Relaxed structures from a DFT study of gaseous PCl2(NHtBu); name: (tert-butylamino)dichlorophosphine

They can include metastable forms and fragments. An ion may have rearranged or come apart. Learned potentials proposed many of the starting structures.

The neutral form of PCl2(NHtBu) (4 C, 2 Cl, 10 H, 1 N and 1 P atoms, singlet), relaxed in ωB97X-D3(BJ):
18
pbc="F F F"
P -1.441 -1.664 1.03
Cl -3.373 -1.281 1.615
Cl -1.89 -2.815 -0.671
C 1.319 -0.556 0.712
C 0.25 0.26 -0.02
C 0.369 0.047 -1.535
C 0.403 1.747 0.322
N -1.096 -0.156 0.439
H 1.269 -1.625 0.449
H 2.316 -0.189 0.427
H 1.213 -0.462 1.804
H 1.354 0.382 -1.898
H -0.404 0.622 -2.071
H 0.242 -1.015 -1.792
H 1.376 2.126 -0.027
H 0.33 1.904 1.408
H -0.387 2.342 -0.165
H -1.85 0.334 -0.027

The cation of PCl2(NHtBu) (4 C, 2 Cl, 10 H, 1 N and 1 P atoms, charge +1, doublet), relaxed in ωB97X-D3(BJ):
18
pbc="F F F"
P -1.668 -1.484 0.973
Cl -3.608 -1.314 1.242
Cl -1.308 -3.028 -0.206
C 1.241 -0.64 0.674
C 0.257 0.263 -0.073
C 0.348 0.071 -1.59
C 0.455 1.727 0.32
N -1.155 -0.091 0.341
H 1.132 -1.699 0.396
H 2.267 -0.347 0.408
H 1.132 -0.532 1.764
H 1.352 0.364 -1.931
H -0.387 0.699 -2.114
H 0.184 -0.978 -1.875
H 1.459 2.054 0.013
H 0.369 1.865 1.409
H -0.275 2.379 -0.186
H -1.796 0.692 0.433

The anion of PCl2(NHtBu) (4 C, 2 Cl, 10 H, 1 N and 1 P atoms, charge -1, doublet), relaxed in ωB97X-D3(BJ):
18
pbc="F F F"
P -2.123 0.408 1.588
Cl -2.48 -1.375 -2.235
Cl -1.309 -0.887 3.113
C 0.699 -1.292 -0.022
C 0.166 0.148 -0.042
C 0.359 0.756 -1.439
C 0.883 1.008 1.002
N -1.288 0.12 0.221
H 0.145 -1.897 -0.757
H 1.773 -1.312 -0.276
H 0.561 -1.738 0.974
H 1.426 0.74 -1.718
H 0.005 1.8 -1.453
H -0.221 0.184 -2.18
H 1.955 1.072 0.752
H 0.791 0.584 2.013
H 0.471 2.03 1.014
H -1.813 -0.352 -0.554

The neutral form of PCl(NHtBu) (4 C, 1 Cl, 10 H, 1 N and 1 P atoms, doublet), relaxed in ωB97X-D3(BJ):
17
pbc="F F F"
P 2.482 -0.898 0.732
Cl 1.695 -1.405 2.607
C 0.26 1.3 0.645
C -0.049 0.047 -0.177
C -0.449 0.444 -1.603
C -1.173 -0.767 0.479
N 1.177 -0.778 -0.285
H 0.536 1.046 1.678
H -0.631 1.946 0.682
H 1.084 1.871 0.191
H -0.637 -0.45 -2.221
H -1.372 1.043 -1.592
H 0.348 1.033 -2.081
H -1.382 -1.678 -0.105
H -2.101 -0.174 0.528
H -0.893 -1.068 1.498
H 1.106 -1.513 -0.977

The cation of PCl(NHtBu) (4 C, 1 Cl, 10 H, 1 N and 1 P atoms, charge +1, singlet), relaxed in ωB97X-D3(BJ):
17
pbc="F F F"
P 1.373 0.316 -2.127
Cl 1.601 -0.949 -3.625
C -1.618 0.049 0.093
C -0.09 0.034 0.187
C 0.472 1.435 0.418
C 0.403 -0.952 1.249
N 0.413 -0.482 -1.139
H -1.964 0.738 -0.691
H -2.035 0.382 1.054
H -2.017 -0.957 -0.114
H 0.105 1.809 1.383
H 0.14 2.146 -0.356
H 1.573 1.436 0.464
H 0.027 -0.64 2.234
H 1.502 -0.978 1.292
H 0.029 -1.97 1.056
H 0.086 -1.417 -1.376

The anion of PCl(NHtBu) (4 C, 1 Cl, 10 H, 1 N and 1 P atoms, charge -1, singlet), relaxed in ωB97X-D3(BJ):
17
pbc="F F F"
P -1.614 1.92 -1.062
Cl -2.921 0.431 -2.18
C 1.625 -0.424 -0.189
C 0.187 0.041 0.081
C 0.101 0.66 1.481
C -0.77 -1.157 -0.01
N -0.141 1.076 -0.919
H 1.943 -1.18 0.549
H 1.705 -0.876 -1.193
H 2.321 0.43 -0.137
H -0.901 1.096 1.614
H 0.842 1.469 1.588
H 0.28 -0.098 2.264
H -0.732 -1.609 -1.014
H -0.517 -1.927 0.742
H -1.804 -0.815 0.151
H 0.397 0.962 -1.767
